Relaxed structures from a DFT study of F at the coherent interface of W(001) with TiN(001)

They can include metastable forms and reference structures, such as a clean host or a free molecule. Learned potentials proposed many of the starting structures, and made any amorphous part.

A periodic cell (FN32Ti32W71), relaxed in r2SCAN with the first 24 atoms held:
136
Lattice="6.3378 6.3378 0 -6.3378 6.3378 0 0 0 23.6875" pbc="T T T"
N 0.097 3.07 18.941
N 3.07 3.267 18.941
N -3.072 6.239 18.941
N 3.266 6.239 18.941
N -0.099 6.436 18.941
N 6.238 6.436 18.941
N 0.097 9.408 18.941
N 3.07 9.604 18.941
Ti 1.495 1.672 19.006
Ti 1.671 4.665 19.006
Ti -1.674 4.841 19.006
Ti 4.664 4.841 19.006
Ti -1.498 7.834 19.006
Ti 4.84 7.834 19.006
Ti 1.495 8.01 19.006
Ti 1.671 11.003 19.006
W -1.368 4.535 21.983
W 1.366 4.97 21.983
W -4.537 7.704 21.983
W 1.801 7.704 21.983
W -1.803 8.139 21.983
W 4.535 8.139 21.983
W -1.368 10.873 21.983
W 1.366 11.308 21.983
W -1.58 4.746 1.42
W 1.576 4.759 1.42
W -4.749 7.916 1.421
W -1.593 7.928 1.419
W 1.589 7.915 1.421
W 4.744 7.928 1.419
W -1.58 11.083 1.419
W 1.575 11.097 1.42
W 0 3.167 3.005
W 3.167 3.168 3.004
W -3.172 6.338 3.006
W -0.001 6.338 3.006
W 3.168 6.337 3.004
W 6.336 6.337 3.003
W -0.002 9.506 3.004
W 3.166 9.505 3.006
W -1.584 4.75 4.585
W 1.583 4.755 4.583
W -4.754 7.92 4.589
W -1.589 7.926 4.583
W 1.584 7.92 4.588
W 4.75 7.922 4.583
W -1.584 11.088 4.583
W 1.578 11.094 4.583
W 0 0.002 6.175
W -3.168 3.172 6.182
W -0.005 3.172 6.181
W 3.164 3.167 6.175
W -3.167 6.333 6.182
W -0.005 6.335 6.182
W 3.165 6.339 6.175
W 0 9.504 6.175
W -1.587 4.753 7.708
W 4.751 4.753 7.731
W -1.587 1.597 7.752
W 1.581 1.585 7.759
W -4.742 4.753 7.751
W 1.569 4.754 7.751
W -1.586 7.909 7.752
W 1.582 7.922 7.761
W 3.177 3.177 9.348
W 3.176 6.329 9.348
W 6.327 6.328 9.348
W -0.012 9.516 9.348
W 0.026 3.142 9.415
W -3.198 6.364 9.415
W 0.026 6.364 9.414
W 3.14 9.478 9.415
F -1.597 4.764 9.929
W 1.583 1.583 10.854
W 1.639 4.752 10.852
W 4.751 4.753 10.859
W 1.582 7.922 10.854
W 4.752 7.865 10.853
W -1.587 7.981 10.855
W 1.524 11.092 10.855
Ti 0 0.024 12.778
Ti 3.145 3.165 12.778
Ti -3.084 3.263 12.771
Ti -0.089 3.255 12.77
Ti -3.079 6.246 12.766
Ti -0.099 6.251 12.771
Ti 3.16 6.345 12.781
Ti 0.021 9.483 12.777
N -1.584 1.594 12.864
N 1.581 1.586 12.871
N -4.746 4.754 12.865
N -1.585 4.753 12.87
N 1.573 4.751 12.864
N 4.749 4.756 12.881
N -1.587 7.912 12.865
N 1.582 7.924 12.871
Ti -1.579 1.59 14.835
Ti 1.577 4.746 14.834
Ti 4.748 4.756 14.842
Ti -4.749 7.917 14.831
Ti -1.585 7.925 14.835
Ti 1.585 7.921 14.832
Ti 1.579 11.089 14.834
N -0.002 0.011 14.867
N -3.167 3.183 14.854
N -0.007 3.174 14.855
N 3.156 3.169 14.866
Ti -1.6 4.766 14.912
N -3.156 6.323 14.855
N -0.016 6.333 14.854
N 3.165 6.34 14.867
N 0.009 9.496 14.867
Ti -3.124 3.13 16.958
Ti -0.037 3.207 16.959
N -1.557 4.724 16.99
N -4.785 4.785 16.968
N 1.554 4.784 16.967
Ti -6.292 6.296 16.959
Ti 0.039 6.29 16.957
Ti -3.215 6.381 16.959
Ti 3.12 6.382 16.958
N -4.726 7.895 16.966
N 1.613 7.892 16.969
N -1.619 7.953 16.969
N 4.72 7.952 16.968
Ti -3.131 9.461 16.959
Ti -0.044 9.55 16.959
N -1.555 11.061 16.967
W 0.03 3.136 23.517
W 3.134 3.2 23.517
W -3.138 6.305 23.518
W 3.199 6.304 23.518
W -0.035 6.369 23.518
W 6.304 6.37 23.517
W 0.032 9.472 23.517
W 3.135 9.539 23.519

A periodic cell (FN32Ti32W71), relaxed in r2SCAN with the first 24 atoms held:
136
Lattice="6.3378 6.3378 0 -6.3378 6.3378 0 0 0 23.6875" pbc="T T T"
N 0.097 3.07 18.941
N 3.07 3.267 18.941
N -3.072 6.239 18.941
N 3.266 6.239 18.941
N -0.099 6.436 18.941
N 6.238 6.436 18.941
N 0.097 9.408 18.941
N 3.07 9.604 18.941
Ti 1.495 1.672 19.006
Ti 1.671 4.665 19.006
Ti -1.674 4.841 19.006
Ti 4.664 4.841 19.006
Ti -1.498 7.834 19.006
Ti 4.84 7.834 19.006
Ti 1.495 8.01 19.006
Ti 1.671 11.003 19.006
W -1.368 4.535 21.983
W 1.366 4.97 21.983
W -4.537 7.704 21.983
W 1.801 7.704 21.983
W -1.803 8.139 21.983
W 4.535 8.139 21.983
W -1.368 10.873 21.983
W 1.366 11.308 21.983
W -1.577 4.744 1.42
W 1.578 4.757 1.419
W -4.745 7.913 1.42
W -1.591 7.926 1.419
W 1.592 7.913 1.42
W 4.748 7.926 1.42
W -1.577 11.082 1.42
W 1.579 11.094 1.42
W -3.166 3.165 3.005
W 0.003 3.165 2.994
W -3.166 6.334 2.996
W 0.003 6.334 3.003
W 3.172 6.334 2.995
W -3.166 9.503 3.003
W 0.003 9.503 2.995
W 0.003 12.672 3
W -1.583 1.583 4.582
W -1.579 4.746 4.579
W -4.75 4.751 4.582
W 1.587 4.751 4.578
W -4.747 7.916 4.582
W -1.584 7.921 4.579
W 1.591 7.916 4.579
W -1.58 11.085 4.582
W -3.164 3.164 6.181
W 0.006 3.167 6.164
W -6.332 6.333 6.157
W -3.156 6.332 6.165
W 0.005 6.333 6.178
W 3.17 6.332 6.164
W -3.164 9.502 6.18
W 0.006 9.495 6.165
W -1.573 1.573 7.727
W -4.753 4.754 7.729
W -4.753 7.91 7.727
W -1.572 11.09 7.727
W -1.56 4.765 7.752
W 1.57 4.767 7.75
W -1.561 7.899 7.752
W 1.573 7.898 7.751
W 0.009 3.169 9.322
W -3.151 6.331 9.325
W 3.171 6.33 9.322
W 0.008 9.49 9.325
W -3.159 3.164 9.352
W -6.329 6.33 9.352
W -3.152 9.491 9.353
W -1.628 4.702 10.806
W 1.659 4.677 10.803
F 0.075 6.286 10.826
W -1.617 7.954 10.809
W 1.641 7.971 10.804
W -1.582 1.582 10.861
W -4.743 4.743 10.864
W -4.744 7.921 10.862
W -1.583 11.082 10.862
Ti -3.175 3.176 12.746
Ti 3.164 3.171 12.749
Ti 6.332 6.342 12.736
Ti 0.004 3.174 12.77
N 1.563 4.772 12.846
Ti -3.144 6.33 12.772
Ti 3.162 6.331 12.768
N 1.57 7.905 12.849
Ti 0.005 9.481 12.773
N 1.579 1.584 12.877
N -1.574 4.76 12.853
N 4.751 4.758 12.877
N -1.592 7.928 12.857
N 4.755 7.917 12.877
N 1.583 11.091 12.877
Ti -0.07 6.383 12.975
Ti 1.561 1.57 14.843
Ti 1.639 4.702 14.846
Ti -4.768 4.769 14.842
Ti 4.761 4.779 14.843
Ti 4.766 7.901 14.842
N 0 3.166 14.864
N 3.158 3.177 14.866
Ti -1.641 4.696 14.855
N -3.171 6.333 14.866
N 3.169 6.335 14.863
N 6.33 6.343 14.866
N -0.022 6.353 14.903
Ti -1.646 7.979 14.859
Ti 1.643 7.971 14.85
N 0.002 9.504 14.865
N 3.16 9.511 14.866
Ti 0.042 6.301 16.945
Ti -0.029 3.224 16.958
N -1.562 4.717 16.971
N 1.562 4.774 16.965
Ti -6.292 6.293 16.973
Ti -3.213 6.382 16.958
Ti 3.111 6.366 16.959
N -4.73 7.892 16.969
N 1.617 7.899 16.969
N 4.724 7.949 16.97
N -1.623 7.959 16.973
Ti -3.136 9.468 16.966
Ti -0.044 9.547 16.956
Ti 3.213 9.454 16.966
N -1.555 11.066 16.969
N 1.548 11.124 16.97
W 0.033 3.133 23.512
W 3.138 3.198 23.517
W -3.136 6.302 23.513
W 3.202 6.302 23.513
W -0.031 6.367 23.515
W 6.306 6.367 23.515
W 0.033 9.472 23.512
W 3.138 9.536 23.517

A periodic cell (FN32Ti32W72), relaxed in r2SCAN with the first 24 atoms held:
137
Lattice="6.3378 6.3378 0 -6.3378 6.3378 0 0 0 23.6875" pbc="T T T"
N 0.097 3.07 18.941
N 3.07 3.267 18.941
N -3.072 6.239 18.941
N 3.266 6.239 18.941
N -0.099 6.436 18.941
N 6.238 6.436 18.941
N 0.097 9.408 18.941
N 3.07 9.604 18.941
Ti 1.495 1.672 19.006
Ti 1.671 4.665 19.006
Ti -1.674 4.841 19.006
Ti 4.664 4.841 19.006
Ti -1.498 7.834 19.006
Ti 4.84 7.834 19.006
Ti 1.495 8.01 19.006
Ti 1.671 11.003 19.006
W -1.368 4.535 21.983
W 1.366 4.97 21.983
W -4.537 7.704 21.983
W 1.801 7.704 21.983
W -1.803 8.139 21.983
W 4.535 8.139 21.983
W -1.368 10.873 21.983
W 1.366 11.308 21.983
W -1.592 1.598 1.409
W -4.761 4.767 1.409
W -1.578 4.754 1.406
W 1.577 4.767 1.408
W -4.747 7.923 1.408
W -1.592 7.937 1.407
W 1.59 7.923 1.407
W -1.579 11.092 1.409
W -0.001 0.011 2.984
W -3.17 3.18 2.985
W -0.001 3.18 2.985
W 3.168 3.18 2.985
W -3.17 6.349 2.987
W -0.001 6.348 2.986
W 3.168 6.349 2.984
W -0.001 9.518 2.986
W -1.587 1.601 4.564
W 1.586 1.597 4.564
W -4.757 4.77 4.565
W -1.583 4.764 4.561
W 1.583 4.77 4.564
W 4.754 4.765 4.567
W -1.587 7.939 4.564
W 1.586 7.935 4.564
W -0.001 0.018 6.149
W -3.17 3.188 6.146
W 0.002 3.188 6.147
W 3.17 6.355 6.149
W 3.17 3.187 6.153
W -3.168 6.355 6.153
W -0.001 6.356 6.153
W -0.001 9.524 6.153
W -1.585 1.609 7.715
W 1.591 1.607 7.71
W -4.752 4.769 7.717
W -1.585 4.774 7.71
W 1.584 4.769 7.716
W 4.753 4.769 7.731
W -1.585 7.941 7.72
W 1.577 7.945 7.711
W 0.012 0.029 9.299
W -3.181 3.2 9.32
W 0.012 3.2 9.32
W 3.173 3.192 9.344
W -3.167 6.359 9.334
W -0.001 6.358 9.335
W 3.157 6.367 9.3
W -0.004 9.529 9.344
W -1.586 1.593 10.8
W 1.583 1.604 10.828
W -4.765 4.774 10.823
W -1.583 4.756 10.83
W 1.593 4.774 10.825
W -1.585 7.934 10.831
W 1.588 7.941 10.83
W 4.755 4.779 10.931
N 4.758 6.514 12.125
Ti -3.303 3.319 12.722
Ti 0.134 3.305 12.725
Ti -6.112 6.295 12.743
Ti -3.138 6.347 12.743
Ti 2.955 6.277 12.745
Ti -0.03 6.355 12.745
Ti -3.185 9.443 12.749
Ti 0.008 9.439 12.749
N 1.575 1.6 12.877
N 1.583 4.733 12.89
N -1.585 4.802 12.862
N -1.586 7.871 12.873
N 1.589 7.936 12.876
N -1.597 10.687 12.943
N 1.582 11.077 12.886
F -1.591 2.248 13.141
Ti -1.597 4.778 14.839
N 3.192 6.333 14.831
N 6.318 6.336 14.831
Ti 1.591 1.654 14.862
N 0.057 3.195 14.879
Ti -4.774 4.774 14.891
Ti 1.605 4.769 14.895
N -3.149 6.326 14.863
N -0.023 6.342 14.865
Ti -1.581 7.859 14.857
Ti 1.578 7.995 14.854
N -3.195 9.476 14.886
N 0.018 9.465 14.88
N 3.106 9.549 14.869
Ti -1.595 10.939 14.857
Ti 4.753 7.747 15.033
Ti -3.163 3.184 16.952
Ti -0.013 3.27 16.955
N -1.563 4.729 16.963
N 1.55 4.78 16.981
Ti -6.27 6.287 16.956
Ti 0.023 6.301 16.965
Ti -3.21 6.362 16.968
Ti 3.074 6.352 16.957
N -4.721 7.889 16.972
N -1.611 7.936 16.972
N 1.604 7.895 16.969
N 4.725 7.933 16.97
Ti -3.124 9.425 16.979
Ti -0.028 9.533 16.977
N -1.553 11.036 16.979
N 1.57 11.101 16.978
W -0.035 0.038 23.507
W 0.033 3.139 23.509
W -3.204 3.207 23.507
W 3.134 3.206 23.507
W -3.137 6.307 23.509
W 3.201 6.308 23.509
W -0.035 6.376 23.507
W 0.033 9.478 23.509

A periodic cell (FN32Ti32W72), relaxed in r2SCAN with the first 24 atoms held:
137
Lattice="6.3378 6.3378 0 -6.3378 6.3378 0 0 0 23.6875" pbc="T T T"
N 0.097 3.07 18.941
N 3.07 3.267 18.941
N -3.072 6.239 18.941
N 3.266 6.239 18.941
N -0.099 6.436 18.941
N 6.238 6.436 18.941
N 0.097 9.408 18.941
N 3.07 9.604 18.941
Ti 1.495 1.672 19.006
Ti 1.671 4.665 19.006
Ti -1.674 4.841 19.006
Ti 4.664 4.841 19.006
Ti -1.498 7.834 19.006
Ti 4.84 7.834 19.006
Ti 1.495 8.01 19.006
Ti 1.671 11.003 19.006
W -1.368 4.535 21.983
W 1.366 4.97 21.983
W -4.537 7.704 21.983
W 1.801 7.704 21.983
W -1.803 8.139 21.983
W 4.535 8.139 21.983
W -1.368 10.873 21.983
W 1.366 11.308 21.983
W -1.58 4.745 1.41
W 1.575 4.76 1.409
W -4.749 7.915 1.41
W -1.593 7.928 1.409
W 1.59 7.915 1.409
W 4.745 7.929 1.41
W -1.58 11.084 1.41
W 1.576 11.097 1.41
W -0.003 3.169 2.988
W 3.166 3.168 2.989
W -3.171 6.338 2.988
W -0.002 6.338 2.988
W 3.167 6.337 2.987
W 6.335 6.337 2.988
W -0.002 9.507 2.988
W 3.168 9.506 2.988
W 1.583 1.582 4.567
W -4.756 4.756 4.567
W -1.584 4.753 4.567
W 1.579 4.756 4.567
W -1.589 7.925 4.567
W 1.585 7.92 4.567
W 4.749 7.923 4.567
W -1.585 11.088 4.567
W -3.167 3.169 6.155
W -0.006 3.168 6.155
W 3.162 3.17 6.155
W -3.171 6.34 6.155
W -0.002 6.342 6.155
W 3.166 6.334 6.155
W 6.336 6.335 6.155
W 0.002 9.506 6.155
W 1.576 1.587 7.718
W -4.749 4.751 7.718
W -1.587 4.759 7.725
W 1.576 4.751 7.718
W -1.586 7.928 7.719
W 1.588 7.925 7.718
W 4.751 7.917 7.726
W -1.587 11.085 7.718
W -3.157 3.168 9.322
W -0.016 3.171 9.323
W 3.157 3.169 9.341
W 3.157 6.32 9.335
W -3.18 6.357 9.335
W 0.007 6.356 9.336
W 0.007 9.507 9.34
W 0.007 12.657 9.335
W 1.56 1.591 10.841
W -4.733 4.746 10.842
W 1.562 4.747 10.843
W -1.586 7.945 10.841
W 1.604 7.929 10.844
W -1.588 11.069 10.841
W -1.586 4.937 10.865
W 4.75 7.739 10.866
F -1.588 3.169 12.005
Ti 0.262 3.163 12.826
Ti 3.147 6.243 12.773
Ti -3.193 6.419 12.768
Ti 0.02 6.43 12.768
Ti -3.146 9.51 12.754
Ti -0.025 9.503 12.758
Ti 2.902 9.509 12.826
Ti 0.02 12.592 12.764
N 1.589 4.739 12.892
N -1.58 5.178 12.905
N 4.746 7.498 12.905
N -4.744 7.927 12.888
N 1.576 7.935 12.893
N -1.585 7.978 12.878
N -1.587 11.035 12.878
N 1.572 11.086 12.889
N 0.02 3.151 14.831
Ti -1.598 4.928 14.839
Ti 4.766 7.748 14.838
N 3.143 9.525 14.833
N 3.171 3.174 14.883
Ti 1.63 4.768 14.882
N 3.162 6.293 14.884
N -3.179 6.368 14.881
N 0.003 6.382 14.885
Ti -4.711 7.902 14.878
Ti 1.535 7.904 14.883
Ti -1.58 7.971 14.865
N -0.006 9.502 14.882
Ti -1.591 11.04 14.865
Ti 1.541 11.11 14.878
N 0.007 12.645 14.881
Ti -3.101 3.142 16.932
Ti -0.068 3.194 16.933
N -1.561 4.739 16.959
N -4.781 4.783 16.977
N 1.548 4.782 16.977
Ti 0.028 6.274 16.973
Ti -3.209 6.377 16.976
Ti 3.14 6.4 16.973
N -4.729 7.893 16.977
N 1.618 7.893 16.978
N 4.727 7.935 16.958
N -1.616 7.959 16.977
Ti -3.122 9.458 16.98
Ti -0.048 9.554 16.981
N -1.556 11.055 16.977
Ti 0.035 12.635 16.975
W 0.032 3.134 23.51
W 3.134 3.202 23.509
W -3.138 6.303 23.509
W 3.201 6.304 23.509
W -0.036 6.37 23.509
W 6.303 6.371 23.509
W 0.032 9.472 23.509
W 3.134 9.54 23.51

A periodic cell (N32Ti32W72), relaxed in r2SCAN with the first 24 atoms held:
136
Lattice="6.3378 6.3378 0 -6.3378 6.3378 0 0 0 23.6875" pbc="T T T"
N 0.097 3.07 18.941
N 3.07 3.267 18.941
N -3.072 6.239 18.941
N 3.266 6.239 18.941
N -0.099 6.436 18.941
N 6.238 6.436 18.941
N 0.097 9.408 18.941
N 3.07 9.604 18.941
Ti 1.495 1.672 19.006
Ti 1.671 4.665 19.006
Ti -1.674 4.841 19.006
Ti 4.664 4.841 19.006
Ti -1.498 7.834 19.006
Ti 4.84 7.834 19.006
Ti 1.495 8.01 19.006
Ti 1.671 11.003 19.006
W -1.368 4.535 21.983
W 1.366 4.97 21.983
W -4.537 7.704 21.983
W 1.801 7.704 21.983
W -1.803 8.139 21.983
W 4.535 8.139 21.983
W -1.368 10.873 21.983
W 1.366 11.308 21.983
W -1.58 4.745 1.418
W 1.576 4.758 1.418
W -4.749 7.914 1.418
W -1.593 7.927 1.418
W 1.589 7.914 1.418
W 4.745 7.927 1.418
W -1.58 11.083 1.418
W 1.576 11.096 1.418
W -0.002 3.168 3
W 3.167 3.168 3
W -3.171 6.337 3
W -0.002 6.337 3
W 3.167 6.337 3
W 6.336 6.336 3
W -0.002 9.505 3
W 3.167 9.505 3
W -1.584 4.75 4.581
W 1.581 4.755 4.581
W -4.753 7.919 4.581
W -1.588 7.924 4.581
W 1.585 7.919 4.581
W 4.749 7.924 4.581
W -1.584 11.088 4.581
W 1.58 11.093 4.581
W -0.002 3.168 6.174
W 3.167 3.168 6.174
W -3.17 6.337 6.174
W -0.002 6.337 6.174
W 3.167 6.337 6.174
W 6.336 6.337 6.174
W -0.002 9.505 6.174
W 3.167 9.506 6.174
W 1.582 1.584 7.739
W -1.587 4.752 7.739
W 1.583 4.753 7.739
W 4.751 4.753 7.739
W -1.586 7.921 7.739
W 1.582 7.921 7.739
W 4.752 7.921 7.739
W 1.583 11.09 7.739
W -0.002 3.169 9.363
W 3.167 3.168 9.363
W -3.171 6.338 9.362
W -0.002 6.337 9.363
W 3.167 6.338 9.363
W 6.336 6.337 9.363
W -0.002 9.507 9.363
W 3.167 9.506 9.363
W 1.583 1.583 10.858
W -1.586 4.752 10.859
W 1.582 4.753 10.859
W 4.752 4.752 10.859
W -1.587 7.923 10.859
W 1.583 7.921 10.859
W 4.751 7.923 10.859
W 1.582 11.091 10.859
Ti -3.176 3.175 12.76
Ti 0.005 3.161 12.764
Ti 3.161 3.174 12.759
Ti -3.164 6.33 12.764
Ti -0.008 6.343 12.76
Ti 3.174 6.331 12.764
Ti 6.33 6.344 12.76
Ti 0.006 9.499 12.763
N 1.582 1.585 12.881
N -1.587 4.754 12.881
N 1.585 4.752 12.881
N 4.75 4.754 12.881
N -1.584 7.92 12.881
N 1.581 7.923 12.881
N 4.753 7.921 12.881
N 1.584 11.089 12.881
Ti 1.581 1.588 14.848
Ti 1.589 4.748 14.848
Ti -1.588 4.758 14.849
Ti 4.748 4.756 14.848
Ti -1.58 7.918 14.848
Ti 1.579 7.925 14.848
Ti 4.756 7.915 14.848
Ti 1.587 11.085 14.848
N 0.006 3.162 14.869
N 3.16 3.176 14.87
N -3.163 6.331 14.869
N -0.009 6.345 14.87
N 3.174 6.33 14.869
N 6.329 6.345 14.87
N 0.006 9.5 14.869
N 3.16 9.514 14.87
Ti -3.121 3.124 16.963
Ti -0.049 3.211 16.963
N -1.556 4.724 16.968
N 1.552 4.784 16.968
Ti -6.292 6.292 16.963
Ti 0.044 6.288 16.964
Ti -3.216 6.381 16.964
Ti 3.124 6.385 16.964
N -4.724 7.893 16.968
N 1.614 7.892 16.968
N -1.616 7.953 16.968
N 4.722 7.952 16.967
Ti -3.124 9.459 16.964
Ti -0.046 9.553 16.964
N -1.555 11.061 16.968
N 1.553 11.121 16.968
W 0.031 3.135 23.515
W 3.135 3.2 23.515
W -3.138 6.304 23.515
W 3.2 6.303 23.515
W -0.034 6.369 23.515
W 6.303 6.369 23.515
W 0.031 9.473 23.515
W 3.134 9.538 23.515

A slab (FN32Ti32W71), relaxed in r2SCAN with the first 24 atoms held:
136
Lattice="6.3378 6.3378 0 -6.3378 6.3378 0 0 0 34.73" pbc="T T F"
Ti 1.495 1.672 12.729
N 0.097 3.07 12.664
N 3.069 3.267 12.664
Ti 1.671 4.665 12.729
Ti -1.674 4.841 12.729
Ti 4.664 4.841 12.729
N -3.072 6.239 12.664
N 3.266 6.239 12.664
N -0.1 6.436 12.664
N 6.238 6.436 12.664
Ti -1.498 7.834 12.729
Ti 4.84 7.834 12.729
Ti 1.495 8.01 12.729
N 0.097 9.408 12.664
N 3.069 9.604 12.664
Ti 1.671 11.003 12.729
W -1.369 4.535 15.706
W 1.365 4.97 15.706
W -4.537 7.704 15.706
W 1.8 7.704 15.706
W -1.804 8.139 15.706
W 4.534 8.139 15.706
W -1.369 10.873 15.706
W 1.365 11.308 15.706
N 1.581 1.593 6.498
N -1.457 4.708 6.523
N 1.585 4.744 6.498
N 4.748 4.761 6.498
N 1.715 7.876 6.525
N 4.755 7.913 6.499
N -1.715 7.967 6.524
N 1.45 11.138 6.524
Ti 0.094 6.139 6.621
Ti -3.267 6.536 6.621
Ti 3.27 9.309 6.62
Ti -0.103 9.703 6.62
Ti 0.055 3.124 6.669
Ti 3.113 3.215 6.67
Ti 3.219 6.29 6.669
Ti 6.284 6.384 6.669
N -0.005 0.008 8.581
Ti -1.635 1.636 8.627
N 0.003 3.16 8.581
N 3.163 3.178 8.581
Ti -4.702 4.707 8.573
Ti -1.641 4.796 8.575
Ti 1.532 4.806 8.627
N -3.175 6.348 8.565
N 0.003 6.327 8.565
N 3.171 6.328 8.581
Ti -4.706 7.869 8.627
Ti -1.529 7.879 8.575
Ti 1.529 7.968 8.573
N -0.006 9.516 8.565
N 3.172 9.496 8.565
Ti -1.535 11.039 8.627
Ti -0.002 0.001 10.666
Ti 0 3.167 10.666
Ti 3.167 3.171 10.666
N -1.563 4.731 10.695
N 1.57 4.766 10.719
Ti 0.028 6.303 10.654
Ti 3.167 6.335 10.666
Ti -3.202 6.372 10.654
N -4.742 7.909 10.719
N -1.61 7.944 10.695
N 1.607 7.899 10.695
N 4.739 7.935 10.719
Ti -0.033 9.54 10.654
Ti 3.2 9.474 10.654
N -1.573 11.078 10.719
N 1.56 11.113 10.694
W -0.034 0.033 17.238
W 0.031 3.137 17.237
W -3.204 3.203 17.236
W 3.135 3.201 17.241
W -3.137 6.305 17.239
W 3.2 6.305 17.238
W -0.035 6.37 17.239
W 0.032 9.473 17.239
W -1.579 4.747 18.831
W -4.762 4.761 18.828
W 1.577 4.761 18.828
W -4.748 7.916 18.833
W -1.593 7.93 18.827
W 1.589 7.916 18.834
W 4.746 7.927 18.829
W -1.58 11.084 18.831
W -0.001 3.169 20.407
W 3.169 3.169 20.415
W -3.172 6.339 20.413
W 0 6.339 20.413
W 3.168 6.338 20.408
W 6.336 6.336 20.409
W -0.002 9.507 20.413
W 3.167 9.506 20.407
W -1.587 1.588 21.987
W -1.583 4.756 21.995
W 1.584 4.755 21.984
W -4.752 7.921 21.996
W -1.587 7.924 21.988
W 1.586 7.921 21.997
W -1.583 11.09 21.992
W 1.579 11.093 21.984
W -3.17 3.175 23.562
W 0 3.174 23.561
W -6.337 6.336 23.568
W -3.166 6.336 23.579
W -0.003 6.337 23.581
W 3.167 6.335 23.568
W -3.169 9.5 23.587
W 0 9.499 23.586
W -1.585 1.592 25.136
W -4.745 4.747 25.116
W 1.575 4.748 25.115
W -1.585 7.9 25.142
W 1.595 1.595 25.165
W -1.586 4.783 25.172
W 1.573 7.931 25.168
W -1.585 11.078 25.15
W -3.154 3.205 26.713
W -0.012 3.207 26.712
W -6.307 6.327 26.707
W 3.141 6.323 26.712
W -3.173 6.333 26.782
W 0.002 6.331 26.784
W -3.15 9.469 26.791
W -0.022 9.47 26.789
W 1.296 1.738 28.216
W 1.674 4.653 28.16
W 4.771 5.066 28.213
W 4.748 7.742 28.215
W -1.588 7.852 28.241
W 1.873 8.078 28.216
W 1.486 10.987 28.163
F -1.593 7.815 30.127

A slab (N32Ti32W71), relaxed in r2SCAN with the first 24 atoms held:
135
Lattice="6.3378 6.3378 0 -6.3378 6.3378 0 0 0 34.73" pbc="T T F"
Ti 1.495 1.672 12.729
N 0.097 3.07 12.664
N 3.069 3.267 12.664
Ti 1.671 4.665 12.729
Ti -1.674 4.841 12.729
Ti 4.664 4.841 12.729
N -3.072 6.239 12.664
N 3.266 6.239 12.664
N -0.1 6.436 12.664
N 6.238 6.436 12.664
Ti -1.498 7.834 12.729
Ti 4.84 7.834 12.729
Ti 1.495 8.01 12.729
N 0.097 9.408 12.664
N 3.069 9.604 12.664
Ti 1.671 11.003 12.729
W -1.369 4.535 15.706
W 1.365 4.97 15.706
W -4.537 7.704 15.706
W 1.8 7.704 15.706
W -1.804 8.139 15.706
W 4.534 8.139 15.706
W -1.369 10.873 15.706
W 1.365 11.308 15.706
N 1.582 1.594 6.498
N -1.458 4.705 6.525
N 1.585 4.743 6.498
N 4.749 4.763 6.498
N 1.713 7.872 6.525
N 4.755 7.912 6.498
N -1.713 7.969 6.525
N 1.453 11.139 6.525
Ti 0.099 6.142 6.621
Ti -3.271 6.534 6.621
Ti 3.272 9.31 6.621
Ti -0.105 9.702 6.621
Ti 0.056 3.124 6.669
Ti 3.112 3.215 6.67
Ti 3.219 6.29 6.669
Ti 6.281 6.384 6.669
N -0.006 0.009 8.581
Ti -1.636 1.635 8.626
N 0.003 3.16 8.581
N 3.162 3.178 8.581
Ti -4.7 4.709 8.573
Ti -1.64 4.797 8.574
Ti 1.533 4.806 8.627
N -3.175 6.347 8.566
N 0.003 6.328 8.566
N 3.171 6.328 8.581
Ti -4.707 7.869 8.626
Ti -1.531 7.876 8.574
Ti 1.528 7.968 8.573
N -0.007 9.516 8.566
N 3.172 9.496 8.565
Ti -1.533 11.039 8.627
Ti -0.001 0.001 10.666
Ti -0.002 3.166 10.666
Ti 3.167 3.17 10.666
N -1.561 4.729 10.695
N 1.569 4.766 10.719
Ti 0.032 6.302 10.654
Ti 3.167 6.338 10.667
Ti -3.203 6.374 10.654
N -4.741 7.909 10.719
N -1.611 7.946 10.695
N 1.608 7.899 10.695
N 4.739 7.934 10.719
Ti -0.035 9.54 10.653
Ti 3.2 9.471 10.654
N -1.572 11.078 10.718
N 1.559 11.114 10.694
W -0.034 0.033 17.239
W 0.031 3.137 17.239
W 3.135 3.201 17.241
W -3.137 6.304 17.239
W 3.2 6.305 17.24
W -0.034 6.37 17.239
W 0.032 9.473 17.238
W 3.135 9.539 17.237
W -1.579 4.747 18.833
W 1.577 4.761 18.828
W -4.748 7.916 18.832
W -1.593 7.929 18.827
W 1.589 7.916 18.835
W 4.746 7.927 18.83
W -1.58 11.085 18.831
W 1.576 11.097 18.831
W -0.001 3.168 20.411
W 3.168 3.17 20.414
W -3.172 6.338 20.411
W -0.001 6.339 20.414
W 3.168 6.338 20.412
W 6.335 6.337 20.41
W -0.002 9.508 20.41
W 3.167 9.505 20.408
W -1.584 4.752 21.997
W 1.581 4.755 21.984
W -4.752 7.922 21.991
W -1.589 7.924 21.983
W 1.584 7.921 21.999
W 4.748 7.924 21.99
W -1.583 11.09 21.989
W 1.58 11.091 21.99
W 0 0.002 23.573
W -3.169 3.17 23.565
W -0.006 3.173 23.573
W 3.165 3.168 23.577
W -3.166 6.333 23.572
W -0.007 6.333 23.582
W 3.164 6.338 23.577
W -0.001 9.502 23.575
W -1.591 1.596 25.143
W 1.6 1.603 25.144
W -4.744 4.749 25.143
W 1.56 4.742 25.126
W 4.752 4.754 25.14
W -1.597 7.902 25.125
W -1.58 4.759 25.184
W 1.581 7.92 25.168
W 0.027 0.031 26.718
W -3.15 3.188 26.721
W 3.132 6.297 26.741
W -0.041 9.474 26.738
W 0.014 3.173 26.772
W 3.167 3.171 26.782
W -0.009 6.329 26.79
W -3.167 6.355 26.767
W 1.566 4.728 28.143
W -1.617 7.919 28.142
W 4.584 7.737 28.2
W -4.719 7.935 28.154
W 1.777 8.112 28.217
W 1.389 10.938 28.202
W -1.373 11.289 28.209
